Relaxed surfaces of YF3 (P-3c1)

Miller indices refer to the conventional cell with roughly a = 6.8 Å, c = 6.9 Å. A slab's termination, or an adsorbate's site, needn't be the most stable one. Unless it was free, the lattice is the bulk crystal's, which may come from another functional.

A (11-20) slab (72 F and 24 Y atoms), relaxed in r2SCAN with the first 38 atoms held:
96
Lattice="6.9512 0 0 0 11.7178 0 0 0 28.8305" pbc="T T F"
F 0.548 5.463 12.112
Y 5.213 5.859 12.076
F 2.927 6.254 12.112
Y 5.213 2.026 12.202
Y 5.213 9.692 12.202
F 2.927 1.797 12.527
F 0.548 9.921 12.527
F 4.024 4.062 12.921
F 6.403 7.656 12.921
Y 1.738 3.833 13.246
Y 1.738 7.885 13.246
F 6.403 0.395 13.336
F 4.024 11.322 13.336
Y 1.738 0 13.372
F 6.403 3.666 13.606
F 4.024 8.051 13.606
F 1.267 1.953 14.415
F 4.742 1.953 14.415
F 1.738 5.859 14.415
F 5.213 5.859 14.415
F 2.209 9.765 14.415
F 5.684 9.765 14.415
F 2.927 3.666 15.225
F 0.548 8.051 15.225
Y 5.213 0 15.459
F 2.927 0.395 15.495
F 0.548 11.322 15.495
Y 5.213 3.833 15.585
Y 5.213 7.885 15.585
F 0.548 4.062 15.909
F 2.927 7.656 15.909
F 6.403 1.797 16.304
F 4.024 9.921 16.304
Y 1.738 2.026 16.628
Y 1.738 9.692 16.628
F 4.024 5.463 16.719
F 6.403 6.254 16.719
Y 1.738 5.859 16.754
F 5.108 1.926 7.587
F 5.319 9.792 7.587
F 5.213 5.859 7.8
F 2.971 3.517 8.489
F 0.504 8.2 8.489
F 3.003 0.518 8.649
F 0.473 11.199 8.649
Y 5.213 0 8.736
Y 5.177 3.821 8.821
Y 5.249 7.897 8.821
F 0.511 4.258 8.933
F 2.964 7.46 8.933
F 6.628 1.803 9.467
F 3.798 9.915 9.467
Y 1.849 2.013 9.811
Y 1.627 9.705 9.811
Y 1.738 5.859 10.015
F 4.005 5.37 10.056
F 6.422 6.348 10.056
F 4.149 2.158 10.231
F 6.277 9.56 10.231
F 1.738 0 10.977
F 5.213 0 11.018
F 2.157 3.885 11.008
F 5.746 3.894 11.018
F 1.319 7.833 11.008
F 4.681 7.824 11.018
F 0.564 2.165 11.856
F 2.911 9.553 11.856
F 4.04 2.165 16.975
F 6.387 9.553 16.975
F 1.738 0 17.813
F 2.27 3.894 17.813
F 5.632 3.885 17.823
F 1.205 7.824 17.813
F 4.794 7.833 17.823
F 5.213 0 17.853
F 0.674 2.158 18.6
F 2.802 9.56 18.6
F 0.529 5.37 18.774
Y 5.213 5.859 18.815
F 2.946 6.348 18.774
Y 5.324 2.013 19.019
Y 5.102 9.705 19.019
F 3.153 1.803 19.364
F 0.323 9.915 19.364
F 3.987 4.258 19.897
F 6.44 7.46 19.897
Y 1.702 3.821 20.01
Y 1.774 7.897 20.01
Y 1.738 0 20.095
F 6.478 0.518 20.181
F 3.948 11.199 20.181
F 6.447 3.517 20.341
F 3.98 8.2 20.341
F 1.738 5.859 21.031
F 1.633 1.926 21.244
F 1.843 9.792 21.244

A (0001) slab (36 F and 12 Y atoms), relaxed in r2SCAN:
48
Lattice="6.7653 0 0 -3.3826 5.8589 0 0 0 28.1058" pbc="T T F"
F 2.426 0.569 7.717
F 5.06 1.817 7.717
F 2.662 3.473 7.717
F 0 3.906 8.091
F 0 0 8.822
Y 4.368 0.047 8.865
Y 1.24 2.052 8.865
Y 4.54 3.759 8.865
F 3.383 1.953 9.64
F -0.826 2.335 10.015
F 1.773 3.975 10.015
F -0.947 5.407 10.015
F 4.702 0.286 11.128
F 1.279 1.644 11.128
F 4.167 3.929 11.128
F 0 3.906 11.856
Y -1.107 2.007 12.315
Y 2.198 3.896 12.315
Y -1.09 5.814 12.315
F 0 0 12.603
F 3.383 1.953 12.569
F 0.801 2.259 13.538
F -1.827 4.035 13.538
F 1.025 5.423 13.538
F 2.357 0.436 14.568
F 5.209 1.824 14.568
F 2.581 3.6 14.568
F 0 0 15.502
F 0 3.906 15.537
Y 4.473 0.045 15.791
Y 1.185 1.963 15.791
Y 4.49 3.851 15.791
F 3.383 1.953 16.25
F -0.784 1.93 16.978
F 2.103 4.215 16.978
F -1.32 5.573 16.978
F 4.33 0.452 18.091
F 1.609 1.883 18.091
F 4.209 3.524 18.091
F 0 3.906 18.466
Y -1.158 2.1 19.24
Y 2.143 3.807 19.24
Y -0.985 5.812 19.24
F 0 0 19.284
F 3.383 1.953 20.014
F 0.721 2.386 20.389
F -1.677 4.042 20.389
F 0.956 5.29 20.389

A (11-21) slab (72 F and 24 Y atoms), relaxed in r2SCAN with the first 34 atoms held:
96
Lattice="9.6999 0 0 2.6221 9.3387 0 0 0 27.3413" pbc="T T F"
F 4.074 0.637 11.596
F 5.473 6.403 11.733
Y 7.77 1.079 11.859
Y 3.14 7.189 11.859
Y 5.411 4.101 11.972
Y 2.193 1.662 12.328
Y 9.533 4.683 12.441
Y 7.086 7.912 12.441
F 4.753 8.699 12.567
F 3.53 5.126 12.704
F 7.301 5.037 12.94
F 11.208 8.495 12.91
F 6.127 0.043 13.117
F 6.564 2.524 13.116
F 9.182 2.359 13.183
F 4.057 2.579 13.36
F 1.665 3.517 13.608
F 10.92 6.021 13.733
F 8.528 6.959 13.981
F 3.836 0.156 14.224
F 6.021 7.013 14.225
F 3.403 7.179 14.158
F 1.377 1.043 14.431
F 5.284 4.501 14.401
F 9.055 4.412 14.637
F 7.832 0.839 14.774
Y 5.499 1.626 14.9
Y 3.052 4.855 14.9
Y 10.392 7.876 15.014
Y 7.174 5.437 15.369
Y 9.445 2.349 15.483
Y 4.815 8.459 15.483
F 7.112 3.135 15.609
F 8.511 8.901 15.746
F 6.257 5.093 7.57
F 3.737 7.558 7.827
F 11.003 8.706 7.95
F 6.177 2.082 8.104
F 8.225 8.632 8.081
F 5.639 9.083 8.212
F 3.586 2.808 8.337
F 9.868 3.233 8.457
F 11.008 5.799 8.457
Y 5.486 6.706 8.804
Y 7.603 3.538 8.852
F 8.392 5.634 8.859
Y 0.476 0.061 8.966
Y 4.598 0.944 9.215
Y 9.636 7.393 9.174
Y 2.115 4.011 9.399
F 8.421 1.438 9.623
F 3.741 5.608 9.801
F 2.111 1.434 9.86
F 6.153 4.782 10.004
F 6.92 7.817 10.126
F 4.301 8.089 10.217
F 11.483 8.056 10.306
F 9.082 9.169 10.494
F 6.024 2.302 10.653
F 3.552 3.194 10.976
F 8.18 3.575 11.021
F 11.177 5.624 11.11
F 0.977 3.22 11.171
F 0.284 0.643 11.419
F 8.835 6.636 11.404
F 3.75 2.902 15.937
F 2.601 8.895 15.923
F 1.408 3.914 16.231
F 1.908 6.318 16.17
F 4.405 5.963 16.32
F 9.033 6.344 16.366
F 6.561 7.236 16.688
F 3.503 0.369 16.848
F 1.102 1.482 17.035
F 8.284 1.449 17.124
F 5.665 1.721 17.215
F 6.432 4.756 17.337
F 8.844 3.93 17.54
F 10.473 8.104 17.482
F 4.164 8.1 17.719
Y 10.47 5.527 17.942
Y 7.987 8.594 18.126
Y 2.948 2.145 18.167
Y 9.487 0.138 18.375
Y 7.099 2.832 18.537
F 4.192 3.904 18.482
Y 4.982 6 18.49
F 1.576 3.739 18.884
F 2.717 6.305 18.884
F 8.999 6.73 19.004
F 6.946 0.455 19.129
F 6.407 7.456 19.237
F 4.36 0.906 19.26
F 1.582 0.832 19.391
F 8.848 1.98 19.514
F 6.328 4.445 19.771

A (10-11) slab (54 F and 18 Y atoms), relaxed in r2SCAN with the first 32 atoms held:
72
Lattice="6.7653 0 0 3.3826 9.0909 0 0 0 29.1599" pbc="T T F"
Y 2.213 4.173 11.911
F 5.956 6.979 12.13
F 5.686 0.865 12.289
F 6.765 4.487 12.27
F 1.079 2.213 12.391
F 3.383 7.683 12.41
F 4.192 5.19 12.55
Y 7.935 7.996 12.769
F 5.271 9.053 13.361
F 3.383 2.868 13.46
Y 5.722 2.868 13.46
F 8.654 5.774 13.559
Y 4.552 6.831 14.151
F 4.192 0.545 14.37
F 7.845 3.523 14.529
F 6.765 7.144 14.51
F 6.765 1.249 14.65
F 5.686 4.871 14.631
F 9.339 7.848 14.79
Y 2.213 1.562 15.009
F 4.877 2.619 15.601
F 3.383 5.525 15.7
Y 7.809 5.525 15.7
F 4.877 8.432 15.799
Y 5.596 0.398 16.391
F 2.573 3.203 16.61
F 3.383 0.711 16.75
F 5.686 6.18 16.769
F 6.765 3.907 16.89
F 7.845 7.528 16.871
F 0.809 1.415 17.03
Y 4.552 4.22 17.249
F 6.163 1.758 7.576
F 3.149 2.475 7.718
F 8.41 4.858 7.677
Y 1.096 2.721 8.452
F 8.296 8.67 8.784
F 5.467 3.769 8.907
Y 8.687 6.544 9.027
F 1.963 0.651 9.057
F 6.507 6.561 9.158
Y 4.48 1.704 9.261
F 3.838 7.56 9.869
F 7.633 4.365 10.026
F 3.346 5.063 10.045
F 6.639 1.613 10.053
F 2.579 2.598 10.319
Y 5.509 5.247 10.574
F 3.482 0.158 11.147
F 8.28 6.49 11.148
Y 1.204 0.194 11.155
F 4.848 3.129 11.283
F 8.683 5.264 17.877
F 5.251 1.903 18.012
F 3.283 8.235 18.013
Y 5.562 8.199 18.004
Y 1.256 3.146 18.586
F 4.186 5.795 18.841
F 3.419 3.33 19.115
F 5.898 4.028 19.134
F 6.892 6.78 19.107
F 2.928 0.834 19.291
Y 9.05 6.689 19.899
F 7.024 1.833 20.002
Y 4.843 1.849 20.133
F 4.802 7.742 20.103
F 8.063 4.624 20.253
F 8.617 8.815 20.376
Y 5.67 5.672 20.708
F 3.617 5.919 21.442
F 5.12 3.535 21.483
F 7.367 6.635 21.584
